Relaxed structures: Cu3In

In Cu3In, one Cu atom in 24 (site 2 of 2) was replaced by Pd or Au. All runs used one cell of 32 atoms, in which the atoms and the lattice relaxed.

Cu3In (I4/mmm), relaxed in HSEsol:
{"group": "I4/mmm", "cell": {"a": 3.823, "c": 7.509}, "sites": [["Cu", "2a", 0, 0, 0], ["Cu", "4d", 0, 0.5, 0.25], ["In", "2b", 0, 0, 0.5]]}

Pd substituting for Cu (site 2 of 2) in Cu3In (I4/mmm), 1 in 24, relaxed in r2SCAN:
{"group": "I-4m2", "cell": {"a": 7.646, "c": 15.245}, "sites": [["Cu", "2a", 0, 0, 0], ["Cu", "2b", 0, 0, 0.5], ["Cu", "2c", 0, 0.5, 0.25], ["Cu", "4e", 0, 0, 0.2485], ["Cu", "4f", 0, 0.5, 0.5019], ["Cu", "8g", 0.2484, 0.2484, 0.5], ["Cu", "8h", 0.2445, 0.2555, 0.25], ["Cu", "8i", 0, 0.2466, 0.8773], ["Cu", "8i", 0, 0.2501, 0.3759], ["In", "8i", 0, 0.2479, 0.6256], ["In", "8i", 0, 0.2517, 0.1234], ["Pd", "2d", 0, 0.5, 0.75]]}

Pd substituting for Cu (site 2 of 2) in Cu3In (I4/mmm), 1 in 24, relaxed in PBEsol:
{"group": "I-4m2", "cell": {"a": 7.602, "c": 15.182}, "sites": [["Cu", "2a", 0, 0, 0], ["Cu", "2b", 0, 0, 0.5], ["Cu", "2c", 0, 0.5, 0.25], ["Cu", "4e", 0, 0, 0.2487], ["Cu", "4f", 0, 0.5, 0.5016], ["Cu", "8g", 0.2487, 0.2487, 0.5], ["Cu", "8h", 0.2449, 0.2551, 0.25], ["Cu", "8i", 0, 0.2468, 0.877], ["Cu", "8i", 0, 0.2502, 0.3758], ["In", "8i", 0, 0.248, 0.6254], ["In", "8i", 0, 0.2515, 0.1236], ["Pd", "2d", 0, 0.5, 0.75]]}

Pd substituting for Cu (site 2 of 2) in Cu3In (I4/mmm), 1 in 24, relaxed in HSE06:
{"group": "I-4m2", "cell": {"a": 7.765, "c": 15.286}, "sites": [["Cu", "2a", 0, 0, 0], ["Cu", "2b", 0, 0, 0.5], ["Cu", "2c", 0, 0.5, 0.25], ["Cu", "4e", 0, 0, 0.249], ["Cu", "4f", 0, 0.5, 0.5015], ["Cu", "8g", 0.2483, 0.2483, 0.5], ["Cu", "8h", 0.2453, 0.2547, 0.25], ["Cu", "8i", 0, 0.2466, 0.8764], ["Cu", "8i", 0, 0.2498, 0.3759], ["In", "8i", 0, 0.2493, 0.6259], ["In", "8i", 0, 0.2516, 0.1235], ["Pd", "2d", 0, 0.5, 0.75]]}

Pd substituting for Cu (site 2 of 2) in Cu3In (I4/mmm), 1 in 24, relaxed in HSEsol:
{"group": "I-4m2", "cell": {"a": 7.653, "c": 15.1}, "sites": [["Cu", "2a", 0, 0, 0], ["Cu", "2b", 0, 0, 0.5], ["Cu", "2c", 0, 0.5, 0.25], ["Cu", "4e", 0, 0, 0.2489], ["Cu", "4f", 0, 0.5, 0.5016], ["Cu", "8g", 0.2485, 0.2485, 0.5], ["Cu", "8h", 0.2452, 0.2548, 0.25], ["Cu", "8i", 0, 0.2466, 0.8765], ["Cu", "8i", 0, 0.2499, 0.376], ["In", "8i", 0, 0.2488, 0.6257], ["In", "8i", 0, 0.2516, 0.1235], ["Pd", "2d", 0, 0.5, 0.75]]}

Au substituting for Cu (site 2 of 2) in Cu3In (I4/mmm), 1 in 24, relaxed in r2SCAN:
{"group": "I-4m2", "cell": {"a": 7.7, "c": 15.147}, "sites": [["Au", "2d", 0, 0.5, 0.75], ["Cu", "2a", 0, 0, 0], ["Cu", "2b", 0, 0, 0.5], ["Cu", "2c", 0, 0.5, 0.25], ["Cu", "4e", 0, 0, 0.2491], ["Cu", "4f", 0, 0.5, 0.5001], ["Cu", "8g", 0.2497, 0.2497, 0], ["Cu", "8h", 0.2454, 0.2546, 0.25], ["Cu", "8i", 0, 0.2471, 0.8794], ["Cu", "8i", 0, 0.2518, 0.3746], ["In", "8i", 0, 0.244, 0.6226], ["In", "8i", 0, 0.2504, 0.1244]]}

Au substituting for Cu (site 2 of 2) in Cu3In (I4/mmm), 1 in 24, relaxed in PBEsol:
{"group": "I-4m2", "cell": {"a": 7.639, "c": 15.147}, "sites": [["Au", "2d", 0, 0.5, 0.75], ["Cu", "2a", 0, 0, 0], ["Cu", "2b", 0, 0, 0.5], ["Cu", "2c", 0, 0.5, 0.25], ["Cu", "4e", 0, 0, 0.2492], ["Cu", "4f", 0, 0.5, 0.0001], ["Cu", "8g", 0.2495, 0.2495, 0], ["Cu", "8h", 0.2457, 0.2543, 0.25], ["Cu", "8i", 0, 0.2474, 0.879], ["Cu", "8i", 0, 0.2518, 0.3747], ["In", "8i", 0, 0.2442, 0.6225], ["In", "8i", 0, 0.2502, 0.1245]]}

Au substituting for Cu (site 2 of 2) in Cu3In (I4/mmm), 1 in 24, relaxed in HSE06:
{"group": "I-4m2", "cell": {"a": 7.756, "c": 15.433}, "sites": [["Au", "2d", 0, 0.5, 0.75], ["Cu", "2a", 0, 0, 0], ["Cu", "2b", 0, 0, 0.5], ["Cu", "2c", 0, 0.5, 0.25], ["Cu", "4e", 0, 0, 0.2494], ["Cu", "4f", 0, 0.5, 0.0004], ["Cu", "8g", 0.2497, 0.2497, 0], ["Cu", "8h", 0.2462, 0.2538, 0.25], ["Cu", "8i", 0, 0.2476, 0.8785], ["Cu", "8i", 0, 0.2515, 0.3746], ["In", "8i", 0, 0.2451, 0.6227], ["In", "8i", 0, 0.2503, 0.1245]]}

Au substituting for Cu (site 2 of 2) in Cu3In (I4/mmm), 1 in 24, relaxed in HSEsol:
{"group": "I-4m2", "cell": {"a": 7.633, "c": 15.284}, "sites": [["Au", "2a", 0, 0, 0], ["Cu", "2b", 0, 0, 0.5], ["Cu", "2c", 0, 0.5, 0.25], ["Cu", "2d", 0, 0.5, 0.75], ["Cu", "4e", 0, 0, 0.2504], ["Cu", "4f", 0, 0.5, 0.0006], ["Cu", "8g", 0.246, 0.246, 0.5], ["Cu", "8h", 0.2496, 0.2504, 0.25], ["Cu", "8i", 0, 0.2483, 0.6247], ["Cu", "8i", 0, 0.2522, 0.1286], ["In", "8i", 0, 0.2499, 0.3745], ["In", "8i", 0, 0.2552, 0.8726]]}
